Relaxed crystal structures

SrBiAlTiO6 (R3), relaxed in r2SCAN:
{"group": "R3", "cell": {"a": 5.449, "c": 13.362}, "sites": [["Bi", "3a", 0, 0, 0], ["Sr", "3a", 0, 0, 0.4788], ["Al", "3a", 0, 0, 0.2281], ["Ti", "3a", 0, 0, 0.7236], ["O", "9b", 0.4481, -0.0042, 0.9719], ["O", "9b", 0.9845, 0.5259, 0.4682]]}

SrBiAlTiO6 (R3), relaxed in r2SCAN:
{"group": "R3", "cell": {"a": 5.46, "c": 13.619}, "sites": [["Bi", "3a", 0, 0, 0], ["Sr", "3a", 0, 0, 0.4723], ["Ti", "3a", 0, 0, 0.2253], ["Al", "3a", 0, 0, 0.7141], ["O", "9b", 0.4844, 0.0044, 0.9608], ["O", "9b", 0.9914, 0.5116, 0.4512]]}

PbBiAlTiO6 (R3m), relaxed in r2SCAN:
{"group": "R3m", "cell": {"a": 5.491, "c": 13.774}, "sites": [["Pb", "3a", 0, 0, 0], ["Bi", "3a", 0, 0, 0.4769], ["Al", "3a", 0, 0, 0.7653], ["Ti", "3a", 0, 0, 0.2536], ["O", "9b", 0.1625, 0.8375, 0.3634], ["O", "9b", 0.1629, 0.8371, 0.8553]]}

CaBiAlTiO6 (R3), relaxed in r2SCAN:
{"group": "R3", "cell": {"a": 5.401, "c": 13.387}, "sites": [["Bi", "3a", 0, 0, 0], ["Ca", "3a", 0, 0, 0.4851], ["Ti", "3a", 0, 0, 0.2283], ["Al", "3a", 0, 0, 0.7216], ["O", "9b", 0.4551, 0.0074, 0.9655], ["O", "9b", 0.9917, 0.5555, 0.4582]]}

LaBiMgTiO6 (R3), relaxed in r2SCAN:
{"group": "R3", "cell": {"a": 5.616, "c": 13.681}, "sites": [["La", "3a", 0, 0, 0.984], ["Bi", "3a", 0, 0, 0.5059], ["Mg", "3a", 0, 0, 0.2237], ["Ti", "3a", 0, 0, 0.7306], ["O", "9b", 0.4394, 0.0286, 0.9604], ["O", "9b", 0.0058, 0.5666, 0.464]]}
